Relaxed structures from a DFT study of La on Pt's site at the intrinsic stacking fault on (111) in Pt (Fm-3m)

They can include metastable forms and reference structures, such as a clean host or a free molecule. Learned potentials proposed many of the starting structures, and made any amorphous part.

A guest at one site (LaPt131), relaxed in r2SCAN:
132
Lattice="8.3613 -4.8274 0 0 9.6548 0 0 0 25.1164" pbc="T T T"
Pt 5.574 -3.218 2.223
Pt 1.394 -0.804 2.227
Pt 4.179 -0.804 2.226
Pt 6.968 -0.805 2.223
Pt 0.001 1.609 2.227
Pt 2.787 1.609 2.227
Pt 5.574 1.609 2.223
Pt 1.394 4.021 2.226
Pt 4.181 4.023 2.223
Pt 6.969 4.024 2.226
Pt 0 6.437 2.223
Pt 2.787 6.437 2.223
Pt 6.969 -4.016 4.494
Pt 5.556 -1.598 4.483
Pt 8.356 -1.613 4.494
Pt 1.394 0.805 4.499
Pt 4.18 0.811 4.494
Pt 6.968 0.805 4.494
Pt 2.792 3.214 4.494
Pt 5.593 3.229 4.483
Pt 1.394 5.61 4.483
Pt 4.181 5.632 4.494
Pt 0.006 8.043 4.494
Pt 2.781 8.043 4.494
Pt 6.938 -2.396 6.733
Pt 4.211 2.431 6.733
Pt 1.394 7.206 6.733
Pt 0.003 0.002 6.767
Pt 2.784 0.002 6.767
Pt 5.563 0.01 6.765
Pt 8.358 -0.015 6.765
Pt 1.394 2.41 6.767
Pt 6.982 2.418 6.765
Pt 2.79 4.813 6.765
Pt 5.585 4.838 6.765
Pt 4.166 7.246 6.765
Pt 5.565 -3.206 9.023
Pt 8.341 -3.207 9.019
Pt 4.161 -0.793 9.05
Pt 6.953 -0.802 9.023
Pt 2.807 1.621 9.019
Pt 5.584 1.621 9.023
Pt 1.394 4 9.05
Pt 4.196 4.025 9.023
Pt 6.988 4.034 9.05
Pt 0.006 6.422 9.023
Pt 2.781 6.422 9.023
Pt 1.394 8.827 9.019
Pt 5.543 -1.591 11.34
Pt 6.968 0.805 11.331
Pt 5.606 3.236 11.34
Pt 1.394 5.596 11.34
Pt 4.181 5.632 11.331
Pt 8.293 -1.558 11.351
Pt 4.259 0.838 11.351
Pt 8.351 3.134 11.351
Pt 2.855 3.269 11.351
Pt 6.89 5.666 11.351
Pt 2.797 7.961 11.351
La 1.394 0.805 11.468
Pt 5.528 -3.187 13.691
Pt 4.135 -0.778 13.681
Pt 6.918 -0.78 13.691
Pt 5.621 1.64 13.691
Pt 1.394 3.97 13.681
Pt 4.231 4.048 13.691
Pt 7.014 4.049 13.681
Pt 0.003 6.381 13.691
Pt 2.784 6.381 13.691
Pt 8.262 -3.161 13.791
Pt 2.886 1.666 13.791
Pt 1.394 8.736 13.791
Pt 2.813 -1.611 16.029
Pt 5.592 -1.619 15.994
Pt 1.394 0.805 16.007
Pt 4.195 0.783 16.029
Pt 6.968 0.805 16.002
Pt 0.011 3.241 16.029
Pt 2.776 3.241 16.029
Pt 5.557 3.208 15.994
Pt 8.336 3.217 16.029
Pt 4.181 5.632 16.002
Pt 6.953 5.611 16.029
Pt 1.394 5.652 15.994
Pt 4.193 -2.415 18.271
Pt 6.977 -2.419 18.275
Pt 0.001 0.001 18.284
Pt 2.786 0.001 18.284
Pt 5.582 -0.01 18.271
Pt 1.394 2.412 18.284
Pt 4.172 2.409 18.275
Pt 6.955 2.412 18.271
Pt 0.005 4.839 18.271
Pt 2.782 4.839 18.271
Pt 5.566 4.817 18.271
Pt 1.394 7.251 18.275
Pt 1.394 -0.804 20.546
Pt 4.185 -0.807 20.539
Pt 6.971 -0.805 20.534
Pt 0 1.609 20.546
Pt 2.787 1.609 20.546
Pt 5.572 1.607 20.534
Pt 8.36 1.612 20.534
Pt 1.394 4.027 20.539
Pt 4.177 4.022 20.534
Pt 6.964 4.021 20.539
Pt 2.788 6.44 20.534
Pt 5.576 6.434 20.534
Pt 2.788 -1.609 22.807
Pt 5.576 -1.61 22.804
Pt 1.394 0.805 22.813
Pt 4.181 0.803 22.807
Pt 6.968 0.805 22.802
Pt 0.001 3.219 22.807
Pt 2.786 3.219 22.807
Pt 5.572 3.217 22.804
Pt 8.36 3.219 22.807
Pt 1.394 5.634 22.804
Pt 4.181 5.632 22.802
Pt 6.968 5.631 22.807
Pt 4.181 -2.414 25.071
Pt 6.967 -2.413 25.073
Pt -0.001 0 25.079
Pt 2.788 0 25.079
Pt 5.574 0 25.071
Pt 1.394 2.414 25.079
Pt 4.181 2.414 25.073
Pt 6.968 2.414 25.071
Pt 0 4.828 25.071
Pt 2.787 4.828 25.071
Pt 5.574 4.827 25.071
Pt 1.394 7.241 25.073

A guest at one site (LaPt131), relaxed in r2SCAN:
132
Lattice="8.3613 -4.8274 0 0 9.6548 0 0 0 25.1164" pbc="T T T"
Pt 5.574 -3.218 2.215
Pt 1.399 -0.806 2.216
Pt 4.176 -0.806 2.216
Pt 6.952 -0.796 2.205
Pt 0.001 1.614 2.216
Pt 2.787 1.609 2.226
Pt 5.573 1.614 2.216
Pt 1.39 4.019 2.216
Pt 4.184 4.019 2.216
Pt 6.983 4.032 2.205
Pt 0 6.437 2.215
Pt 2.787 6.419 2.205
Pt 6.977 -4.013 4.489
Pt 5.561 -1.606 4.489
Pt 8.332 -1.592 4.46
Pt 1.396 0.806 4.496
Pt 4.178 0.806 4.496
Pt 6.958 0.814 4.489
Pt 2.787 3.215 4.496
Pt 5.603 3.235 4.46
Pt 1.39 5.619 4.489
Pt 4.184 5.619 4.489
Pt 0.013 8.049 4.489
Pt 2.787 8.012 4.46
Pt 6.965 -2.409 6.754
Pt 0.008 0.004 6.772
Pt 2.787 -0.02 6.754
Pt 5.567 0.004 6.772
Pt 8.356 0 6.754
Pt 1.377 2.423 6.754
Pt 4.198 2.423 6.754
Pt 6.971 2.419 6.754
Pt 2.787 4.819 6.772
Pt 5.58 4.828 6.754
Pt 1.396 7.236 6.754
Pt 4.178 7.236 6.754
Pt 5.574 -3.218 9.027
Pt 6.985 -0.815 9.036
Pt 6.95 4.013 9.036
Pt 0 6.437 9.027
Pt 2.787 6.457 9.036
Pt 8.301 -3.231 9.051
Pt 4.222 -0.85 9.051
Pt 5.634 1.597 9.051
Pt 1.374 4.081 9.051
Pt 4.2 4.081 9.051
Pt 1.353 8.805 9.051
La 2.787 1.609 9.207
Pt 2.787 -1.551 11.36
Pt 5.642 -1.643 11.356
Pt 7.03 0.763 11.356
Pt 0.051 3.189 11.36
Pt 5.524 3.189 11.36
Pt 8.294 3.185 11.356
Pt 6.905 5.59 11.356
Pt 1.398 5.707 11.356
Pt 4.176 5.707 11.356
Pt 1.265 0.731 11.476
Pt 4.309 0.731 11.476
Pt 2.787 3.366 11.476
Pt 5.574 -3.218 13.705
Pt 8.345 -3.183 13.734
Pt 4.158 -0.836 13.734
Pt 6.925 -0.78 13.696
Pt 2.787 1.609 13.69
Pt 5.59 1.645 13.734
Pt 1.355 4.019 13.734
Pt 4.219 4.019 13.734
Pt 7.01 4.047 13.696
Pt 0 6.437 13.705
Pt 2.787 6.387 13.696
Pt 1.417 8.819 13.734
Pt 6.971 -4.019 16.006
Pt 5.569 -1.609 16.006
Pt 8.346 -1.601 16.016
Pt 1.398 0.807 16.002
Pt 4.177 0.807 16.002
Pt 6.965 0.809 16.006
Pt 2.787 3.214 16.002
Pt 5.589 3.227 16.016
Pt 1.391 5.627 16.006
Pt 4.183 5.627 16.006
Pt 0.005 8.046 16.006
Pt 2.787 8.028 16.016
Pt 4.18 -2.414 18.266
Pt 6.967 -2.413 18.266
Pt 0.002 0.001 18.265
Pt 2.787 0.002 18.265
Pt 5.572 0.001 18.265
Pt 1.395 2.413 18.265
Pt 4.179 2.413 18.265
Pt 6.968 2.414 18.266
Pt -0.001 4.827 18.266
Pt 2.787 4.825 18.265
Pt 5.575 4.827 18.266
Pt 1.394 7.24 18.266
Pt 5.574 -3.218 20.525
Pt 1.393 -0.803 20.53
Pt 4.181 -0.803 20.53
Pt 6.969 -0.805 20.527
Pt 0.001 1.608 20.53
Pt 2.787 1.609 20.533
Pt 5.573 1.608 20.53
Pt 1.395 4.022 20.53
Pt 4.179 4.022 20.53
Pt 6.966 4.022 20.527
Pt 0 6.437 20.525
Pt 2.787 6.438 20.527
Pt 2.787 -1.608 22.796
Pt 5.576 -1.609 22.794
Pt 1.393 0.804 22.803
Pt 4.181 0.804 22.803
Pt 6.969 0.803 22.794
Pt 0.001 3.218 22.796
Pt 2.787 3.219 22.803
Pt 5.573 3.218 22.796
Pt 8.36 3.218 22.794
Pt 1.394 5.633 22.794
Pt 4.18 5.633 22.794
Pt 6.967 5.631 22.794
Pt 4.181 -2.413 25.061
Pt 6.968 -2.415 25.061
Pt 0 0 25.065
Pt 2.787 0.001 25.068
Pt 5.574 0 25.065
Pt 1.394 2.413 25.068
Pt 4.18 2.413 25.068
Pt 6.968 2.413 25.061
Pt 0.001 4.828 25.061
Pt 2.787 4.827 25.065
Pt 5.573 4.828 25.061
Pt 1.393 7.242 25.061

A guest at one site (LaPt131), relaxed in r2SCAN:
132
Lattice="8.3613 -4.8274 0 0 9.6548 0 0 0 25.1164" pbc="T T T"
Pt 5.53 -3.193 2.175
Pt 1.393 -0.804 2.197
Pt 4.168 -0.789 2.217
Pt 6.961 -0.823 2.217
Pt 0 1.608 2.197
Pt 2.831 1.634 2.175
Pt 5.594 1.612 2.217
Pt 1.401 4.004 2.217
Pt 4.193 4.038 2.217
Pt 6.968 4.023 2.197
Pt 0 6.386 2.175
Pt 2.768 6.44 2.217
Pt 6.93 -4.001 4.434
Pt 1.431 0.826 4.434
Pt 0 8.002 4.434
Pt 2.773 -1.601 4.504
Pt 5.557 -1.602 4.494
Pt 4.195 0.816 4.494
Pt 6.97 0.786 4.494
Pt 0 3.202 4.504
Pt 2.805 3.225 4.494
Pt 5.588 3.226 4.504
Pt 1.391 5.613 4.494
Pt 4.166 5.644 4.494
Pt 4.18 -2.413 6.788
Pt 6.938 -2.364 6.789
La 0 0 6.791
Pt 2.845 0.001 6.789
Pt 5.574 0 6.789
Pt 4.182 2.414 6.788
Pt 6.939 2.363 6.789
Pt 1.423 2.464 6.789
Pt 0 4.826 6.788
Pt 2.787 4.827 6.789
Pt 5.516 4.828 6.789
Pt 1.422 7.19 6.789
Pt 5.587 -3.226 9.068
Pt 1.432 -0.827 9.137
Pt 4.195 -0.816 9.079
Pt 6.97 -0.786 9.079
Pt 2.775 1.602 9.068
Pt 5.557 1.602 9.079
Pt 0 1.653 9.137
Pt 1.391 4.041 9.079
Pt 4.166 4.011 9.079
Pt 6.93 4.001 9.137
Pt 2.804 6.43 9.079
Pt 0 6.451 9.068
Pt 6.972 -4.025 11.393
Pt 2.85 -1.646 11.421
Pt 5.607 -1.614 11.377
Pt 1.39 0.802 11.393
Pt 4.16 0.778 11.377
Pt 6.955 0.836 11.377
Pt 2.754 3.214 11.377
Pt 5.511 3.182 11.421
Pt 0 3.291 11.421
Pt 4.201 5.605 11.377
Pt 1.406 5.663 11.377
Pt 0 8.05 11.393
Pt 5.566 -3.214 13.705
Pt 1.392 -0.804 13.705
Pt 4.179 -0.798 13.719
Pt 6.963 -0.809 13.719
Pt 0 1.607 13.705
Pt 2.795 1.614 13.705
Pt 5.581 1.607 13.719
Pt 1.399 4.018 13.719
Pt 4.182 4.029 13.719
Pt 6.969 4.024 13.705
Pt 0 6.427 13.705
Pt 2.781 6.434 13.719
Pt 6.966 -4.022 15.995
Pt 2.782 -1.606 16.002
Pt 5.57 -1.609 16.002
Pt 1.395 0.806 15.995
Pt 4.183 0.808 16.002
Pt 6.97 0.8 16.002
Pt 0 3.212 16.002
Pt 2.792 3.219 16.002
Pt 5.58 3.221 16.002
Pt 1.391 5.628 16.002
Pt 4.178 5.636 16.002
Pt 0 8.044 15.995
Pt 4.18 -2.413 18.256
Pt 6.968 -2.415 18.256
Pt 0 0 18.253
Pt 2.786 0.001 18.256
Pt 5.574 0 18.258
Pt 1.394 2.412 18.256
Pt 4.182 2.414 18.256
Pt 6.969 2.414 18.256
Pt 0 4.826 18.256
Pt 2.787 4.827 18.258
Pt 5.575 4.828 18.256
Pt 1.392 7.242 18.256
Pt 5.573 -3.217 20.517
Pt 1.393 -0.804 20.52
Pt 4.18 -0.804 20.518
Pt 6.968 -0.805 20.518
Pt 0 1.609 20.52
Pt 2.788 1.61 20.517
Pt 5.575 1.61 20.518
Pt 1.393 4.022 20.518
Pt 4.181 4.023 20.518
Pt 6.968 4.023 20.52
Pt 0 6.435 20.517
Pt 2.787 6.437 20.518
Pt 6.967 -4.022 22.783
Pt 2.786 -1.608 22.787
Pt 5.574 -1.608 22.785
Pt 1.394 0.805 22.783
Pt 4.182 0.805 22.785
Pt 6.967 0.804 22.785
Pt 0 3.217 22.787
Pt 2.788 3.219 22.785
Pt 5.575 3.219 22.787
Pt 1.394 5.631 22.785
Pt 4.18 5.632 22.785
Pt 0 8.045 22.783
Pt 4.159 -2.401 25.045
Pt 0 0 25.049
Pt 4.202 2.426 25.045
Pt 0 4.803 25.045
Pt 6.96 -2.417 25.051
Pt 2.788 0.008 25.051
Pt 5.574 0 25.059
Pt 1.401 2.41 25.051
Pt 6.975 2.409 25.051
Pt 2.787 4.827 25.059
Pt 5.574 4.836 25.051
Pt 1.387 7.237 25.051

A guest at one site (LaPt131), relaxed in r2SCAN:
132
Lattice="8.3613 -4.8274 0 0 9.6548 0 0 0 25.1164" pbc="T T T"
Pt 5.574 -3.218 2.238
Pt 8.302 -3.219 2.238
Pt 4.211 -0.856 2.238
Pt 6.968 -0.805 2.238
La 2.787 1.609 2.24
Pt 5.634 1.609 2.238
Pt 6.967 4.023 2.238
Pt 1.364 4.075 2.238
Pt 4.21 4.075 2.238
Pt 0 6.437 2.238
Pt 2.787 6.437 2.238
Pt 1.363 8.799 2.238
Pt 2.787 -1.593 4.529
Pt 5.592 -1.616 4.537
Pt 6.982 0.793 4.537
Pt 0.014 3.21 4.529
Pt 5.56 3.21 4.529
Pt 8.344 3.211 4.537
Pt 6.953 5.62 4.537
Pt 1.396 5.651 4.537
Pt 4.178 5.651 4.537
Pt 1.356 0.783 4.598
Pt 4.219 0.783 4.598
Pt 2.787 3.262 4.598
Pt 4.188 -2.394 6.809
Pt 6.981 -2.43 6.809
Pt 2.787 0.002 6.832
Pt 1.395 2.413 6.832
Pt 4.179 2.413 6.832
Pt 6.955 2.398 6.809
Pt 0.02 4.824 6.809
Pt 5.554 4.824 6.809
Pt 1.386 7.26 6.809
Pt 5.618 -0.025 6.852
Pt 8.318 4.802 6.852
Pt 2.787 4.878 6.852
Pt 5.574 -3.218 9.073
Pt 1.385 -0.8 9.083
Pt 4.189 -0.8 9.083
Pt 6.992 -0.819 9.088
Pt -0.001 1.599 9.083
Pt 2.787 1.609 9.089
Pt 5.575 1.599 9.083
Pt 1.402 4.028 9.083
Pt 4.173 4.028 9.083
Pt 6.944 4.009 9.088
Pt 0 6.437 9.073
Pt 2.787 6.464 9.088
Pt 6.967 -4.023 11.37
Pt 2.787 -1.61 11.369
Pt 5.575 -1.61 11.37
Pt 1.393 0.804 11.375
Pt 4.181 0.804 11.375
Pt 6.969 0.805 11.37
Pt -0.001 3.219 11.369
Pt 2.787 3.219 11.375
Pt 5.575 3.219 11.369
Pt 1.393 5.633 11.37
Pt 4.181 5.633 11.37
Pt 0 8.045 11.37
Pt 5.574 -3.218 13.69
Pt 1.395 -0.805 13.69
Pt 4.179 -0.805 13.69
Pt 6.965 -0.803 13.69
Pt 0 1.611 13.69
Pt 2.787 1.609 13.693
Pt 5.574 1.611 13.69
Pt 1.392 4.022 13.69
Pt 4.182 4.022 13.69
Pt 6.971 4.024 13.69
Pt 0 6.437 13.69
Pt 2.787 6.433 13.69
Pt 6.969 -4.022 15.978
Pt 5.573 -1.609 15.978
Pt 8.359 -1.608 15.978
Pt 1.393 0.804 15.981
Pt 4.181 0.804 15.981
Pt 6.967 0.805 15.978
Pt 2.787 3.219 15.981
Pt 5.576 3.219 15.978
Pt 1.393 5.631 15.978
Pt 4.181 5.631 15.978
Pt 0.001 8.046 15.978
Pt 2.787 8.044 15.978
Pt 6.966 -2.413 18.235
Pt 0.001 0 18.237
Pt 2.787 -0.001 18.233
Pt 5.573 0 18.237
Pt 8.36 0.001 18.235
Pt 1.393 2.414 18.233
Pt 4.181 2.414 18.233
Pt 6.969 2.414 18.235
Pt 2.787 4.827 18.237
Pt 5.575 4.828 18.235
Pt 1.393 7.24 18.235
Pt 4.181 7.24 18.235
Pt 5.574 -3.218 20.505
Pt 1.4 -0.808 20.497
Pt 4.174 -0.808 20.497
Pt 6.947 -0.793 20.491
Pt 0 1.617 20.497
Pt 2.787 1.609 20.495
Pt 5.574 1.617 20.497
Pt 1.387 4.019 20.497
Pt 4.187 4.019 20.497
Pt 6.988 4.035 20.491
Pt 0 6.437 20.505
Pt 2.787 6.413 20.491
Pt 8.319 -1.585 22.738
Pt 5.616 3.242 22.738
Pt 2.787 7.997 22.738
Pt 6.98 -4.008 22.78
Pt 5.555 -1.606 22.78
Pt 1.395 0.805 22.761
Pt 4.18 0.805 22.761
Pt 6.956 0.819 22.78
Pt 2.787 3.217 22.761
Pt 1.387 5.614 22.78
Pt 4.187 5.614 22.78
Pt 0.019 8.049 22.78
Pt 2.787 -0.044 24.999
Pt 1.356 2.436 24.999
Pt 4.219 2.436 24.999
Pt 6.953 -2.402 25.056
Pt 0.014 0.008 25.065
Pt 5.56 0.008 25.065
Pt 8.344 0.007 25.056
Pt 6.983 2.425 25.056
Pt 2.787 4.811 25.065
Pt 5.592 4.834 25.056
Pt 1.396 7.222 25.056
Pt 4.178 7.222 25.056

A guest at one site (LaPt131), relaxed in r2SCAN:
132
Lattice="8.3613 -4.8274 0 0 9.6548 0 0 0 25.1164" pbc="T T T"
Pt 5.588 -3.226 2.251
Pt 1.431 -0.826 2.319
Pt 4.195 -0.816 2.26
Pt 6.97 -0.787 2.26
Pt 2.773 1.601 2.251
Pt 5.557 1.602 2.26
Pt 0 1.653 2.319
Pt 1.391 4.041 2.26
Pt 4.166 4.012 2.26
Pt 6.93 4.001 2.319
Pt 2.804 6.43 2.26
Pt 0 6.452 2.251
Pt 5.593 -1.612 4.537
Pt 4.168 0.79 4.537
Pt 6.961 0.822 4.537
Pt 2.768 3.215 4.537
Pt 1.4 5.65 4.537
Pt 4.193 5.617 4.537
Pt 6.969 -4.023 4.559
Pt 2.829 -1.633 4.58
Pt 1.393 0.804 4.559
Pt 5.533 3.194 4.58
Pt 0 3.266 4.58
Pt 0 8.047 4.559
Pt 4.203 -2.427 6.822
Pt 6.975 -2.409 6.817
Pt 0 0 6.82
Pt 2.788 -0.009 6.817
Pt 5.574 0 6.808
Pt 1.386 2.419 6.817
Pt 4.158 2.401 6.822
Pt 6.96 2.418 6.817
Pt 2.787 4.827 6.808
Pt 5.574 4.819 6.817
Pt 0 4.854 6.822
Pt 1.401 7.245 6.817
Pt 5.577 -3.22 9.071
Pt 1.395 -0.805 9.075
Pt 4.183 -0.806 9.072
Pt 6.968 -0.802 9.072
Pt 0 1.611 9.075
Pt 2.784 1.607 9.071
Pt 5.572 1.608 9.072
Pt 1.393 4.025 9.072
Pt 4.179 4.022 9.072
Pt 6.966 4.022 9.075
Pt 0 6.44 9.071
Pt 2.789 6.435 9.072
Pt 6.968 -4.023 11.359
Pt 2.789 -1.61 11.362
Pt 5.575 -1.609 11.36
Pt 1.394 0.805 11.359
Pt 4.18 0.804 11.36
Pt 6.967 0.806 11.36
Pt 0 3.221 11.362
Pt 2.786 3.218 11.36
Pt 5.572 3.217 11.362
Pt 1.394 5.633 11.36
Pt 4.181 5.631 11.36
Pt 0 8.046 11.359
Pt 5.572 -3.217 13.678
Pt 1.394 -0.805 13.681
Pt 4.18 -0.804 13.68
Pt 6.967 -0.806 13.68
Pt 0 1.609 13.681
Pt 2.789 1.61 13.678
Pt 5.575 1.609 13.68
Pt 1.394 4.022 13.68
Pt 4.181 4.024 13.68
Pt 6.968 4.023 13.681
Pt 0 6.434 13.678
Pt 2.786 6.437 13.68
Pt 6.966 -4.022 15.965
Pt 2.784 -1.607 15.969
Pt 5.572 -1.608 15.968
Pt 1.395 0.805 15.965
Pt 4.183 0.806 15.968
Pt 6.968 0.802 15.968
Pt 0 3.215 15.969
Pt 2.789 3.219 15.968
Pt 5.577 3.22 15.969
Pt 1.393 5.63 15.968
Pt 4.179 5.633 15.968
Pt 0 8.044 15.965
Pt 4.158 -2.401 18.218
Pt 6.96 -2.418 18.223
Pt 0 0 18.22
Pt 2.788 0.009 18.223
Pt 5.574 0 18.232
Pt 1.401 2.41 18.223
Pt 4.203 2.427 18.218
Pt 6.975 2.409 18.223
Pt 0 4.801 18.218
Pt 2.787 4.827 18.232
Pt 5.574 4.836 18.223
Pt 1.386 7.236 18.223
Pt 5.533 -3.194 20.46
Pt 1.393 -0.804 20.481
Pt 4.168 -0.79 20.502
Pt 6.961 -0.822 20.502
Pt 0 1.608 20.481
Pt 2.829 1.633 20.46
Pt 5.593 1.612 20.502
Pt 1.4 4.005 20.502
Pt 4.193 4.038 20.502
Pt 6.969 4.023 20.481
Pt 0 6.388 20.46
Pt 2.768 6.44 20.502
Pt 6.93 -4.001 22.721
Pt 1.431 0.826 22.721
Pt 0 8.002 22.721
Pt 2.773 -1.601 22.789
Pt 5.557 -1.602 22.779
Pt 4.195 0.816 22.779
Pt 6.97 0.787 22.779
Pt 0 3.202 22.789
Pt 2.804 3.225 22.779
Pt 5.588 3.226 22.789
Pt 1.391 5.614 22.779
Pt 4.166 5.643 22.779
Pt 4.181 -2.414 25.078
Pt 6.938 -2.362 25.078
La 0 0 25.078
Pt 2.847 0 25.078
Pt 5.574 0 25.078
Pt 4.181 2.414 25.078
Pt 6.938 2.362 25.078
Pt 1.423 2.466 25.078
Pt 0 4.827 25.078
Pt 2.787 4.827 25.078
Pt 5.514 4.827 25.078
Pt 1.423 7.189 25.078
